Relaxed point defects in ScIn3Cu4Si4S16 (P-4)

Each is one defect in a periodic cell, named by the atoms that it adds and removes. Nearby atoms may have rearranged, and its site needn't be the most stable one. Unless it was free, the lattice is the bulk crystal's, which may come from another functional.

Cu in place of one S atom (Cu9In6S31Sc2Si8, charge -3), loosely relaxed in r2SCAN:
56
Lattice="-7.9306 -7.9306 0 7.9306 -7.9306 0 0 -7.9306 9.7312" pbc="T T T"
In 3.787 -4.095 0.01
Sc 0.027 -15.883 0.143
Cu 0.078 -12.296 0.106
Cu -3.917 -7.982 0.095
Cu 0.03 -3.661 0.234
S 1.932 -8.179 1.054
S -1.946 -12.067 1.215
S 5.721 -7.69 1.168
S -1.937 -7.647 1.205
S 1.966 -11.816 1.336
S -5.803 -8.084 1.41
S -1.87 -4.002 1.438
S 1.857 -3.772 1.551
Si -2.139 -13.835 2.332
Si 2.003 -9.888 2.305
Si -1.954 -5.912 2.445
Si -5.828 -9.856 2.601
S -0.229 -13.929 3.313
S 0.147 -9.764 3.371
S 4.195 -13.775 3.509
S -3.891 -13.738 3.465
S 3.765 -9.93 3.468
S 0.196 -17.69 3.625
S -0.118 -5.997 3.572
S -4.048 -9.913 3.67
Cu -0.403 -15.723 4.621
In -0.041 -11.835 4.697
Cu 4.031 -11.839 4.731
Cu -3.917 -11.871 4.837
Cu 0.248 -7.947 4.813
In -3.306 -15.824 4.902
In -0.044 -19.807 4.997
In 3.728 -15.685 5.418
S 2.026 -12.199 5.99
S 2.177 -7.775 6.032
S -1.638 -8.184 6.096
S -5.781 -12.088 6.219
S -2.012 -11.789 6.187
S 5.751 -11.558 6.203
S 0.835 -15.701 6.628
Cu -1.518 -15.798 6.743
Si -5.81 -13.982 7.217
Si -1.831 -9.901 7.236
Si 1.636 -13.83 7.312
Si -1.994 -17.783 7.61
S 3.598 -14.026 8.219
S 4.227 -17.772 8.303
S 0.305 -21.917 8.36
S -4.014 -14.051 8.399
S -3.944 -17.826 8.523
S -0.07 -9.94 8.455
S -0.237 -18.326 8.674
S 0.1 -13.458 8.703
Sc -0.107 -15.924 9.212
Cu 3.841 -15.871 9.576
In -3.876 -11.918 9.715

Cu in place of one S atom (Cu9In6S31Sc2Si8, charge -2, atomic moments summing to 0.7 μB), relaxed in r2SCAN:
56
Lattice="-7.9306 -7.9306 0 7.9306 -7.9306 0 0 -7.9306 9.7312" pbc="T T T"
Cu -3.904 -7.957 0.048
In -3.93 -3.972 0.018
Sc 0.002 -15.882 0.143
Cu 0.072 -12.301 0.168
Cu -0.016 -3.758 0.171
S 1.937 -8.162 1.108
S -1.962 -12.068 1.247
S -1.946 -7.671 1.209
S 5.714 -7.694 1.202
S 1.949 -11.812 1.411
S -5.791 -8.093 1.368
S -1.892 -4.034 1.441
S 1.878 -3.79 1.429
Si -2.175 -13.843 2.365
Si 1.999 -9.875 2.365
Si -1.944 -5.938 2.445
Si -5.859 -9.884 2.513
S -0.256 -13.91 3.345
S 0.131 -9.756 3.417
S -3.933 -13.753 3.49
S 4.192 -13.769 3.544
S 3.764 -9.906 3.518
S 0.185 -17.726 3.553
S -4.09 -9.967 3.638
S -0.109 -6.006 3.557
Cu -0.131 -15.74 4.584
In -0.057 -11.825 4.737
Cu 4.031 -11.813 4.759
Cu 0.164 -7.929 4.844
Cu -3.963 -11.901 4.858
In -0.027 -19.822 4.974
In -3.341 -15.794 5.008
In 3.799 -15.774 5.178
S 2.039 -12.191 5.994
S -1.737 -8.137 6.148
S 2.103 -7.753 6.067
S -5.815 -12.071 6.249
S -2.061 -11.749 6.185
S 5.797 -11.54 6.199
S 1.087 -15.753 6.573
Cu -1.347 -15.789 6.681
Si -5.858 -13.964 7.254
Si 1.658 -13.816 7.311
Si -1.906 -9.896 7.276
Si -1.876 -17.764 7.577
S 4.162 -17.759 8.337
S 3.591 -14.014 8.253
S 0.255 -21.896 8.392
S -3.861 -17.762 8.437
S -4.045 -14.01 8.406
S -0.129 -9.95 8.458
S -0.005 -13.518 8.563
S -0.189 -18.338 8.716
Sc -0.061 -15.952 9.262
Cu 3.837 -15.857 9.614
In 3.858 -11.947 9.661

Cu in place of one Si atom (Cu9In6S32Sc2Si7, charge -3), loosely relaxed in r2SCAN:
56
Lattice="-7.9306 -7.9306 0 7.9306 -7.9306 0 0 -7.9306 9.7312" pbc="T T T"
Sc 0.014 -15.828 0.018
Cu -0.006 -4.019 0.016
In 3.973 -3.999 0.005
In 3.793 -11.933 0.1
Sc 0.149 -7.969 0.103
S -1.864 -12.063 1.317
S -5.821 -8.12 1.32
S 2.132 -7.85 1.262
S -2.072 -7.693 1.281
S 5.851 -7.687 1.259
S -1.905 -4.125 1.313
S 1.803 -11.927 1.356
S 1.88 -3.828 1.355
Cu 1.878 -9.841 2.307
Si -5.914 -9.922 2.442
Si -2.004 -5.928 2.435
Si -1.997 -13.865 2.46
S 3.888 -10.034 3.441
S 0.188 -17.725 3.536
S -0.092 -9.745 3.476
S -0.197 -13.962 3.585
S -3.788 -13.781 3.588
S 4.134 -13.74 3.587
S -4.099 -10.039 3.552
S -0.205 -6.062 3.585
Cu 3.998 -11.772 4.841
In -0.028 -11.715 4.775
In 4.018 -8.096 4.769
Cu -0.019 -15.853 4.893
Cu -3.904 -11.9 4.908
In 7.912 -11.896 4.887
Cu -0.059 -7.999 4.88
In -3.909 -7.923 4.872
S 2.085 -12.029 6.129
S 1.892 -7.774 6.11
S 1.895 -15.669 6.172
S -5.82 -12.07 6.172
S 5.846 -11.745 6.235
S -1.846 -16.011 6.273
S -2.081 -11.785 6.288
S -1.891 -8.109 6.301
Si -5.92 -13.923 7.242
Si -1.926 -17.85 7.34
Si 1.983 -13.818 7.259
Si -2.027 -9.959 7.365
S 0.171 -21.786 8.313
S -4.099 -14 8.333
S 3.858 -13.934 8.285
S -3.78 -17.748 8.419
S 0.214 -13.805 8.413
S -0.157 -18.004 8.477
S 4.104 -17.753 8.469
S -0.22 -10.015 8.508
Cu 0.028 -19.958 9.71
Cu -3.956 -15.833 9.711
Cu 3.944 -15.786 9.688

Cu in place of one Si atom (Cu9In6S32Sc2Si7, charge -2, atomic moments summing to 0.8 μB), relaxed in r2SCAN:
56
Lattice="-7.9306 -7.9306 0 7.9306 -7.9306 0 0 -7.9306 9.7312" pbc="T T T"
Sc 0.017 -15.842 0.019
Cu 0.065 -11.987 0.014
Cu 0.001 -4.009 0.017
In 3.826 -11.915 0.112
Sc 0.122 -7.924 0.083
S 5.838 -7.689 1.238
S -1.869 -12.057 1.313
S -5.824 -8.12 1.322
S 2.103 -7.876 1.332
S -2.073 -7.701 1.274
S -1.891 -4.132 1.323
S 1.821 -11.921 1.427
S 1.884 -3.831 1.357
Si -2.002 -13.867 2.439
Si -5.915 -9.925 2.442
Cu 1.919 -9.866 2.394
Si -1.999 -5.938 2.439
S 3.967 -10.042 3.414
S -0.103 -9.767 3.438
S 0.186 -17.729 3.533
S -4.097 -10.041 3.549
S -0.203 -13.978 3.567
S -3.792 -13.772 3.573
S 4.133 -13.753 3.578
S -0.192 -6.064 3.573
In -0.034 -11.759 4.773
Cu 4.001 -11.776 4.834
In 4.006 -8.063 4.756
Cu -0.016 -15.857 4.89
Cu -3.909 -11.899 4.907
In 7.919 -11.897 4.88
Cu -0.047 -8.021 4.851
In -3.923 -7.931 4.87
S 2.084 -12.027 6.118
S 1.891 -7.772 6.117
S -1.865 -16.008 6.242
S 1.889 -15.668 6.174
S -5.821 -12.068 6.174
S 5.846 -11.743 6.23
S -2.077 -11.793 6.273
S -1.879 -8.122 6.271
Si -1.943 -17.84 7.326
Si -5.915 -13.91 7.254
Si 1.98 -13.819 7.254
Si -2.019 -9.964 7.352
S 3.84 -13.949 8.306
S 0.193 -21.755 8.357
S -3.793 -17.746 8.404
S -4.105 -13.982 8.368
S 0.2 -13.786 8.398
S -0.176 -17.969 8.485
S 4.102 -17.752 8.458
S -0.216 -10.017 8.494
Cu -3.963 -15.845 9.711
Cu 3.891 -15.8 9.713
In 3.967 -11.92 9.729

Cu in place of one In atom (Cu9In5S32Sc2Si8, charge -2), relaxed in r2SCAN:
56
Lattice="-7.9306 -7.9306 0 7.9306 -7.9306 0 0 -7.9306 9.7312" pbc="T T T"
Sc -0.015 -15.846 0.041
Cu -0.004 -11.894 0.021
Sc 0.023 -7.941 0.025
Cu -0.003 -3.964 0.014
S -1.885 -12.022 1.342
S 1.893 -11.766 1.328
S 2.095 -8.157 1.306
S -5.832 -8.118 1.313
S -2.094 -7.723 1.286
S 5.828 -7.68 1.286
S 1.89 -3.817 1.345
S -1.887 -4.113 1.35
Si -5.912 -9.919 2.443
Si -2.019 -5.942 2.444
Si -1.938 -13.843 2.5
Si 1.941 -9.947 2.492
S 0.184 -17.724 3.528
S -3.83 -13.749 3.526
S 3.826 -10.043 3.528
S -0.19 -6.076 3.539
S -0.18 -13.856 3.603
S 4.103 -13.766 3.557
S -4.111 -10.027 3.566
S 0.182 -9.941 3.591
Cu -0.004 -15.784 4.812
Cu -0.001 -8.024 4.815
In 3.969 -7.931 4.822
In 3.967 -15.86 4.913
Cu -3.849 -11.894 4.912
Cu -0.004 -11.895 4.859
Cu 3.878 -11.898 4.913
In 0 -3.968 4.868
S 1.946 -12.055 6.101
S -1.936 -11.765 6.131
S -1.864 -16.036 6.178
S 1.85 -15.691 6.204
S -5.805 -12.06 6.165
S 5.819 -11.761 6.181
S -1.846 -8.103 6.209
S 1.867 -7.759 6.169
Si 1.954 -13.793 7.226
Si -1.954 -10.004 7.228
Si -1.997 -17.86 7.273
Si -5.938 -13.872 7.275
S 0.206 -21.709 8.427
S -0.21 -17.949 8.425
S -3.825 -17.755 8.372
S 4.14 -17.74 8.354
S -4.112 -13.987 8.377
S 3.786 -13.997 8.357
S 0.205 -13.798 8.475
S -0.21 -9.99 8.485
In 3.958 -19.8 9.709
Cu -3.973 -15.871 9.705
Cu 3.954 -15.868 9.703
In 3.98 -11.94 9.713

Cu in place of one In atom (Cu9In5S32Sc2Si8, charge -1, atomic moments summing to 0.8 μB), relaxed in r2SCAN:
56
Lattice="-7.9306 -7.9306 0 7.9306 -7.9306 0 0 -7.9306 9.7312" pbc="T T T"
Cu -0.002 -11.897 0.033
In 3.957 -11.882 0.011
Sc 7.919 -7.927 0.001
Cu -0.004 -3.967 0.001
In 3.978 -3.994 -0.001
S 2.08 -8.202 1.292
S -5.846 -8.1 1.3
S -2.084 -7.734 1.284
S 5.847 -7.673 1.297
S 1.881 -3.806 1.338
S -1.88 -12.023 1.361
S 1.882 -11.789 1.362
S -1.874 -4.116 1.352
Si -5.928 -9.904 2.429
Si -2.003 -5.95 2.438
Si -1.977 -13.837 2.51
Si 1.971 -9.969 2.507
S 0.167 -17.723 3.516
S -3.862 -13.76 3.527
S 4.114 -13.769 3.546
S -4.123 -10.022 3.547
S 3.852 -10.038 3.53
S -0.163 -6.07 3.519
S -0.229 -13.862 3.678
S 0.216 -9.918 3.659
Cu -0.009 -15.808 4.817
Cu 0.001 -7.979 4.82
In 3.968 -7.935 4.846
In 3.967 -15.861 4.893
Cu -3.903 -11.891 4.909
Cu -0.002 -11.898 4.868
Cu 3.914 -11.901 4.913
In 0 -3.967 4.856
S -1.963 -11.714 6.04
S 1.971 -12.083 6.051
S -1.863 -16.05 6.192
S 1.857 -15.71 6.201
S -5.822 -12.046 6.182
S 5.833 -11.776 6.194
S -1.852 -8.078 6.207
S 1.869 -7.742 6.185
Si 1.952 -13.822 7.222
Si -1.948 -9.967 7.221
Si -2 -17.874 7.289
Si -5.924 -13.861 7.296
S 0.211 -21.702 8.433
S -0.209 -17.959 8.434
S -3.836 -17.758 8.373
S 4.153 -17.76 8.356
S -4.084 -13.973 8.377
S 3.774 -13.984 8.365
S 0.19 -13.782 8.438
S -0.195 -10.012 8.443
Cu -3.97 -15.866 9.705
Sc 0.013 -15.864 9.724
Cu 3.963 -15.87 9.708

Sc in place of one S atom (Cu8In6S31Sc3Si8, charge +1), loosely relaxed in r2SCAN:
56
Lattice="-7.9306 -7.9306 0 7.9306 -7.9306 0 0 -7.9306 9.7312" pbc="T T T"
Cu 0.042 -11.952 0.118
Sc 0.001 -7.997 0.115
In -3.956 -4.016 0.067
S 1.901 -3.783 1.16
S 2.149 -8.192 1.262
S -5.894 -8.049 1.306
S 5.904 -7.801 1.276
S -2.137 -7.745 1.333
S -1.829 -12.144 1.436
S 1.919 -11.859 1.446
S -1.857 -4.148 1.359
Si -5.937 -9.935 2.32
Si -2.277 -13.971 2.437
Si 2.082 -9.949 2.443
Si -1.995 -5.968 2.477
S -4.179 -13.857 3.275
S 0.15 -17.802 3.409
S -4.139 -10.089 3.455
S 0.182 -9.811 3.451
S -0.152 -6.074 3.543
S 4.152 -13.741 3.628
S 3.853 -10.021 3.566
S -0.804 -14.176 4.151
Cu 0.426 -15.951 4.634
Cu -4.018 -12.082 4.707
In 0.1 -11.855 4.787
In -3.928 -8.001 4.773
Cu -0.036 -7.964 4.829
In 7.908 -11.9 4.892
Cu 4.104 -11.832 4.936
In -3.86 -15.881 5.013
S -2.132 -11.796 6.046
S 1.947 -15.807 6.224
S -5.803 -12.085 6.151
S 2.15 -12.116 6.152
S 5.923 -11.431 6.236
S -1.893 -8.195 6.185
S 1.77 -7.829 6.216
Sc -1.885 -14.449 6.63
Si -5.973 -13.922 7.199
Si 2.041 -13.928 7.244
Si -1.832 -17.414 7.335
Si -2.054 -9.999 7.295
S -4.028 -14.023 8.285
S 0.125 -13.885 8.316
S 4.056 -17.839 8.372
S -3.759 -17.675 8.361
S 3.797 -14.023 8.416
S -0.249 -10.141 8.372
S 0.278 -21.684 8.48
S -0.157 -17.98 8.625
Sc 0.009 -7.984 9.612
In -3.832 -19.77 9.658
Cu -4.008 -15.868 9.717
Cu 4.037 -15.946 9.699
Cu -0.052 -12.003 9.691

Sc in place of one S atom (Cu8In6S31Sc3Si8, charge +3), loosely relaxed in r2SCAN:
56
Lattice="-7.9306 -7.9306 0 7.9306 -7.9306 0 0 -7.9306 9.7312" pbc="T T T"
In 3.952 -11.837 0.132
In -3.793 -11.736 0.069
Cu -0.014 -4.016 0.082
Cu -4.043 -7.969 0.172
S 1.851 -11.431 1.288
S -2.038 -7.851 1.335
S 6.038 -7.868 1.323
S 1.928 -3.785 1.308
S -1.757 -12.052 1.375
S -5.924 -8.166 1.37
Sc 1.832 -6.461 1.403
S -1.857 -4.135 1.422
Si 1.981 -9.484 2.326
Si -1.925 -13.938 2.361
Si -2.006 -6.018 2.401
Si -5.947 -9.919 2.565
S -3.934 -13.868 3.286
S -0.039 -6.144 3.415
S 3.745 -10.028 3.523
S 0.167 -9.743 3.516
S 0.156 -17.813 3.619
S -0.19 -14.04 3.579
S 4.167 -13.821 3.582
S -4.091 -10.065 3.562
Cu -3.895 -12.026 4.769
In 0.142 -11.861 4.773
Cu 3.874 -11.913 4.847
In 3.889 -7.986 4.81
Cu 0.113 -15.89 4.905
In -7.842 -11.994 4.937
In -3.904 -7.976 4.935
Cu 0.026 -7.958 4.91
S -1.877 -16.153 6.09
S -2.005 -11.867 6.088
S -5.696 -12.108 6.171
S 5.82 -11.94 6.151
S 1.918 -15.8 6.321
S -1.809 -8.12 6.289
S 1.89 -7.79 6.273
S 2.119 -12.185 6.36
Si -1.975 -18.047 7.188
Si -1.928 -10.063 7.225
Si -5.86 -13.883 7.321
Si 1.954 -14.002 7.43
S 4.139 -17.858 8.269
S -3.826 -17.727 8.289
S -0.332 -17.745 8.441
S -0.152 -10.169 8.387
S 0.338 -21.621 8.514
S -4.022 -14.02 8.518
Sc -1.655 -15.534 8.627
S 0.328 -14.023 8.898
S 3.514 -14.098 8.995
Cu 4.557 -16.016 9.44
Sc 0.078 -7.99 9.557
Cu 0.036 -19.644 9.688

Sc in place of one S atom (Cu8In6S31Sc3Si8, charge +5), loosely relaxed in r2SCAN:
56
Lattice="-7.9306 -7.9306 0 7.9306 -7.9306 0 0 -7.9306 9.7312" pbc="T T T"
In -3.697 -11.696 0.01
In -3.842 -3.939 0.009
Cu -4.073 -7.854 0.24
S 1.926 -3.515 1.128
S 1.905 -11.794 1.222
S 6.019 -7.826 1.329
Sc 1.683 -5.928 1.283
S -1.754 -11.994 1.435
S -2.04 -7.883 1.356
S -1.805 -4.146 1.406
S -5.937 -7.99 1.465
Si -1.956 -13.905 2.373
Si -1.98 -6.038 2.389
Si -5.963 -9.784 2.583
Si 2.157 -10.627 2.902
S -3.994 -13.843 3.253
S 4.054 -10.011 3.442
S 0.004 -6.162 3.389
S 0.124 -17.807 3.6
S -0.233 -14.038 3.613
S 4.192 -13.794 3.558
S -4.121 -10.054 3.556
S 0.37 -9.924 3.667
Cu -3.98 -12.025 4.736
Cu 3.861 -11.862 4.809
In 3.89 -7.897 4.838
Cu 0.131 -15.904 4.905
In -7.844 -11.983 4.934
In -3.943 -7.954 4.897
Cu 0.064 -7.96 4.902
In -0.03 -12.025 5.039
S -1.859 -16.15 6.068
S -5.726 -12.1 6.191
S 5.807 -11.964 6.152
S -2.178 -11.858 6.172
S -1.832 -8.126 6.186
S 1.921 -15.791 6.329
S 1.901 -7.825 6.271
S 2.129 -12.16 6.353
Si -1.955 -18.052 7.155
Si -2.001 -9.998 7.22
Si -5.875 -13.895 7.31
Si 1.963 -13.989 7.421
S 4.083 -17.779 8.299
S -3.777 -17.671 8.278
S -0.181 -10.103 8.305
S -0.287 -17.787 8.4
S 0.303 -21.664 8.477
S -4.002 -14.047 8.457
Sc -1.662 -15.612 8.648
S 0.258 -13.935 8.794
S 3.481 -14.043 9.024
Cu 4.591 -15.93 9.409
Sc 0.088 -7.987 9.606
Cu -0.059 -19.706 9.652
Cu -0.033 -11.861 9.717

Sc in place of one S atom (Cu8In6S31Sc3Si8, charge -1), loosely relaxed in r2SCAN:
56
Lattice="-7.9306 -7.9306 0 7.9306 -7.9306 0 0 -7.9306 9.7312" pbc="T T T"
Cu 0.047 -11.83 0.257
Sc 0.056 -8.115 0.618
S 2.483 -8.163 1.062
S 1.899 -3.698 1.143
S -5.958 -8.049 1.231
S 6.06 -7.822 1.273
S -2.299 -7.585 1.3
S 2.025 -11.713 1.444
S -1.922 -4.021 1.383
S -1.822 -12.179 1.552
Si -5.989 -9.877 2.354
Si 2.163 -9.746 2.396
Si -2.252 -14.056 2.543
Si -2.114 -5.856 2.475
S 0.162 -9.322 2.961
S -4.209 -13.881 3.253
S -0.197 -6.002 3.418
S -4.178 -10.018 3.465
S 0.143 -17.751 3.554
S 4.102 -13.664 3.729
S 3.701 -9.973 3.827
In 0.414 -12.018 4.192
S -0.942 -14.489 4.282
Cu -3.962 -12.077 4.666
Cu -0.027 -7.864 4.747
In -0.027 -3.992 4.83
In 3.896 -15.882 4.855
In -3.901 -15.774 5.193
Cu 3.961 -11.864 5.171
Cu -0.357 -16.411 5.494
S -2.02 -11.78 5.869
S -5.807 -12.078 6.078
S -1.869 -8.213 6.091
S 1.837 -15.717 6.246
S 5.977 -11.659 6.311
S 1.627 -7.769 6.323
S 2.062 -12.043 6.467
Sc -1.831 -14.225 6.639
Si -1.991 -10.067 7.149
Si -1.573 -17.606 7.186
Si -6.02 -13.833 7.234
Si 2.008 -13.898 7.381
S 4.1 -17.807 8.199
S -3.544 -17.592 8.249
S -4.056 -13.938 8.274
S 3.854 -14.01 8.444
S -0.275 -10.192 8.362
S 0.119 -14.041 8.543
S 0.294 -21.533 8.57
S -0.07 -17.886 8.724
Sc 0.016 -7.961 9.432
Cu 4.37 -15.973 9.545
In -3.783 -19.717 9.63
Cu -4.086 -15.848 9.616
In 3.976 -19.757 9.714
Cu -0.087 -12.048 9.718

Sc in place of one S atom (Cu8In6S31Sc3Si8, charge -3), loosely relaxed in r2SCAN:
56
Lattice="-7.9306 -7.9306 0 7.9306 -7.9306 0 0 -7.9306 9.7312" pbc="T T T"
In 3.655 -11.521 0.147
Cu -3.909 -7.89 0.106
In 3.868 -4 0.071
Sc -0.157 -15.843 0.18
Cu -0.058 -12.225 0.267
S 1.83 -8.283 0.763
S -5.896 -8.124 1.348
S 5.511 -7.848 1.329
S -1.948 -7.715 1.313
S -1.696 -4.19 1.263
S -2.035 -12.231 1.432
S 1.809 -3.793 1.42
S 1.501 -11.974 1.893
Si 2.19 -9.885 2.307
Sc 4.975 -10.191 2.452
Si -6.01 -9.889 2.502
Si -1.811 -5.931 2.46
Si -2.364 -13.979 2.612
S 0.39 -9.491 3.535
S 0.045 -17.771 3.628
S -0.511 -14.229 3.623
S 4.326 -13.628 3.582
S 0.028 -6.006 3.553
S -4.121 -13.811 3.658
S -4.257 -10.037 3.661
In 0.206 -11.838 4.283
In 3.982 -8.588 4.638
Cu 4.093 -11.47 4.663
In -3.853 -7.853 4.844
In 0.046 -19.901 5.044
Cu -3.899 -11.962 4.954
Cu 0.276 -7.783 4.982
Cu -0.18 -15.98 5.064
S 2.174 -11.934 5.923
S -1.853 -11.617 5.91
S 1.886 -15.535 6.073
S -1.704 -7.958 6.093
S -5.784 -12.09 6.339
S 5.828 -11.781 6.256
S 2.074 -7.823 6.339
S -1.679 -16.044 6.766
Si 2.005 -13.678 7.116
Si -1.917 -9.837 7.081
Si -5.824 -13.956 7.418
Si -1.912 -18 7.519
S 4.102 -17.619 7.906
S 3.809 -13.871 8.267
S 0.249 -13.544 8.275
S -0.228 -9.859 8.42
S 0.223 -21.838 8.488
S -3.804 -17.776 8.531
S -4.112 -13.846 8.644
S -0.218 -18.272 8.717
Sc -0.211 -15.839 9.206
Cu 3.836 -15.879 9.44
Cu 0.117 -11.73 9.632

Sc in place of one S atom (Cu8In6S31Sc3Si8, charge +2, atomic moments summing to 0.7 μB), loosely relaxed in r2SCAN:
56
Lattice="-7.9306 -7.9306 0 7.9306 -7.9306 0 0 -7.9306 9.7312" pbc="T T T"
Cu 4.038 -7.996 0
Cu 0.015 -11.872 0.074
In 3.983 -11.918 0.078
Sc 0.01 -7.978 0.118
S 1.898 -3.852 1.215
S 2.151 -8.155 1.291
S -5.874 -8.09 1.287
S -2.12 -7.766 1.318
S 5.911 -7.793 1.304
S -1.852 -12.133 1.442
S 1.889 -11.82 1.405
S -1.849 -4.159 1.355
Si -5.933 -9.964 2.326
Si 2.074 -9.929 2.438
Si -2.225 -13.967 2.467
Si -2.003 -5.982 2.464
S 0.147 -17.797 3.4
S -4.095 -13.91 3.431
S -4.127 -10.106 3.454
S 0.189 -9.787 3.462
S -0.159 -6.081 3.534
S 4.116 -13.791 3.573
S 3.867 -10.063 3.553
S -0.734 -14.138 4.148
Cu 0.471 -15.937 4.587
Cu -3.999 -12.062 4.755
In 0.14 -11.823 4.796
In -3.907 -8.022 4.786
Cu -0.013 -7.95 4.848
Cu 4.082 -11.904 4.888
In 7.92 -11.902 4.862
In -3.863 -16.004 5.054
S -2.107 -11.716 6.04
S 1.949 -15.828 6.217
S -5.808 -12.051 6.162
S 2.165 -12.108 6.166
S 5.885 -11.569 6.21
S -1.867 -8.157 6.212
S 1.805 -7.808 6.225
Sc -1.94 -14.258 6.591
Si -5.962 -13.886 7.21
Si 2.033 -13.942 7.217
Si -1.995 -17.58 7.261
Si -2.027 -9.95 7.339
S -4.016 -14.012 8.289
S 0.09 -13.893 8.276
S 4.068 -17.808 8.39
S -3.853 -17.717 8.353
S 3.773 -14.037 8.412
S -0.223 -10.126 8.412
S 0.28 -21.656 8.475
S -0.252 -17.908 8.515
Sc 0.018 -7.959 9.629
In -3.872 -19.813 9.679
Cu -3.979 -15.88 9.702
Cu -0.031 -12.023 9.692

Sc in place of one S atom (Cu8In6S31Sc3Si8, charge +4, atomic moments summing to 0.5 μB), loosely relaxed in r2SCAN:
56
Lattice="-7.9306 -7.9306 0 7.9306 -7.9306 0 0 -7.9306 9.7312" pbc="T T T"
In -3.736 -11.72 0.012
In 4.016 -11.858 0.07
Cu -0.022 -3.992 0.054
Cu -4.059 -7.932 0.186
S 1.934 -3.645 1.219
S 1.869 -11.627 1.254
S -2.043 -7.856 1.336
S 6.025 -7.854 1.313
S -1.756 -12.028 1.386
S -5.925 -8.077 1.411
Sc 1.78 -6.13 1.367
S -1.842 -4.138 1.423
Si -1.938 -13.926 2.35
Si -2.001 -6.028 2.4
Si 2.014 -9.908 2.495
Si -5.946 -9.841 2.579
S -3.963 -13.868 3.264
S -0.019 -6.143 3.402
S 0.146 -17.798 3.61
S -0.208 -14.035 3.578
S 4.167 -13.824 3.575
S -4.101 -10.059 3.567
S 3.834 -10.112 3.584
S 0.182 -9.822 3.567
Cu -3.923 -12.032 4.754
In 3.881 -7.974 4.804
Cu 0.116 -15.879 4.903
In -7.829 -11.976 4.933
Cu 3.928 -12 4.935
In 0.078 -11.934 4.885
In -3.919 -7.971 4.936
Cu 0.038 -7.977 4.903
S -1.875 -16.144 6.073
S -2.071 -11.879 6.125
S -5.7 -12.105 6.176
S 5.856 -11.957 6.191
S 1.911 -15.798 6.329
S -1.814 -8.124 6.256
S 1.891 -7.797 6.26
S 2.122 -12.171 6.377
Si -1.955 -18.032 7.176
Si -1.958 -10.046 7.221
Si -5.87 -13.886 7.312
Si 1.952 -13.998 7.429
S 4.115 -17.83 8.276
S -3.807 -17.696 8.274
S -0.31 -17.734 8.432
S -0.169 -10.151 8.36
S 0.319 -21.636 8.491
S -4.016 -14.033 8.487
Sc -1.666 -15.545 8.631
S 0.306 -13.991 8.874
S 3.503 -14.072 8.999
Cu 4.588 -15.972 9.394
Sc 0.086 -7.986 9.573
Cu 0.002 -19.649 9.662

Sc in place of one Cu atom (Cu7In6S32Sc3Si8, charge +2), loosely relaxed in r2SCAN:
56
Lattice="-7.9306 -7.9306 0 7.9306 -7.9306 0 0 -7.9306 9.7312" pbc="T T T"
Sc 0.004 -15.858 0.002
In -3.966 -11.901 0.028
Cu -0.037 -3.955 0.048
Cu 0.015 -11.923 0.066
S -2.098 -7.763 1.243
S -5.827 -8.096 1.284
S 2.094 -8.069 1.266
S 5.829 -7.738 1.27
S 1.87 -3.821 1.346
S -1.877 -12.031 1.361
S 1.912 -11.747 1.403
S -1.91 -4.102 1.404
Si -2.014 -13.887 2.409
Si -5.918 -9.896 2.398
Si 1.957 -9.855 2.377
Si -1.956 -5.992 2.373
S 0.175 -17.71 3.486
S -0.177 -14.009 3.499
S 4.116 -13.946 3.513
S -3.842 -13.739 3.511
S -4.1 -10.05 3.513
S 3.811 -9.837 3.524
S 0.152 -9.747 3.493
S -0.154 -6.11 3.493
In -7.76 -11.916 4.727
In -0.162 -11.871 4.736
Cu -0.007 -15.864 4.842
Sc 3.965 -11.896 4.833
Cu -3.96 -11.892 4.869
Cu -0.002 -7.926 4.89
In -3.932 -15.683 5.008
In -3.978 -8.101 4.999
S -1.809 -16.015 6.246
S 1.824 -15.701 6.219
S -5.809 -12.031 6.214
S 1.939 -12.046 6.201
S -2.114 -11.774 6.22
S 5.999 -11.756 6.189
S -1.842 -8.102 6.241
S 1.853 -7.753 6.229
Si -1.931 -17.835 7.343
Si 1.946 -13.901 7.345
Si -5.965 -13.85 7.324
Si -1.965 -9.944 7.325
S -3.813 -17.779 8.327
S 3.825 -13.958 8.333
S 0.172 -21.694 8.446
S 4.109 -17.739 8.373
S -4.113 -13.989 8.379
S -0.148 -17.989 8.459
S 0.163 -13.762 8.458
S -0.176 -10.029 8.452
Cu -3.983 -15.892 9.674
Sc 0.002 -15.873 9.71
Cu 3.969 -15.841 9.679
In -3.965 -11.897 9.703

Sc in place of one Cu atom (Cu7In6S32Sc3Si8, charge +1, atomic moments summing to 0.7 μB), relaxed in r2SCAN:
56
Lattice="-7.9306 -7.9306 0 7.9306 -7.9306 0 0 -7.9306 9.7312" pbc="T T T"
Sc 0.007 -15.858 0.009
In 3.963 -11.897 0.004
Sc 0.003 -7.926 0.008
In 3.962 -3.974 0.007
Cu 0.015 -11.9 0.061
Cu -0.043 -3.971 0.052
S -2.103 -7.777 1.248
S 5.817 -7.722 1.248
S -1.879 -12.032 1.346
S -5.814 -8.121 1.271
S 2.102 -8.054 1.266
S 1.869 -3.829 1.333
S 1.898 -11.731 1.393
S -1.904 -4.115 1.404
Si -2.018 -13.882 2.406
Si -5.91 -9.913 2.398
Si 1.985 -9.845 2.379
Si -1.99 -6.003 2.386
S 0.188 -17.716 3.487
S -0.18 -14.011 3.486
S 4.098 -13.921 3.51
S -3.833 -13.728 3.517
S -4.095 -10.075 3.507
S 3.835 -9.854 3.497
S 0.171 -9.748 3.492
S -0.167 -6.109 3.487
In -7.784 -11.918 4.747
Cu -0.009 -15.863 4.837
In -0.14 -11.879 4.753
Cu -3.956 -11.895 4.877
Sc 3.978 -11.885 4.894
In -3.961 -8.065 4.935
Cu -0.004 -7.926 4.886
In -3.954 -15.731 4.952
S -1.821 -16.029 6.227
S 1.833 -15.677 6.199
S -5.807 -12.042 6.209
S -2.114 -11.773 6.223
S -1.844 -8.102 6.243
S 1.85 -7.753 6.236
S 1.882 -12.005 6.255
S 6.064 -11.799 6.26
Si -1.904 -17.849 7.33
Si -5.961 -13.852 7.326
Si 1.915 -13.878 7.326
Si -1.971 -9.942 7.318
S -3.789 -17.782 8.32
S 3.8 -13.954 8.318
S 4.111 -17.748 8.381
S -4.111 -13.982 8.388
S 0.191 -21.687 8.47
S -0.134 -17.96 8.472
S 0.14 -13.77 8.46
S -0.202 -10.034 8.477
Cu -3.974 -15.896 9.662
Cu 3.958 -15.833 9.659
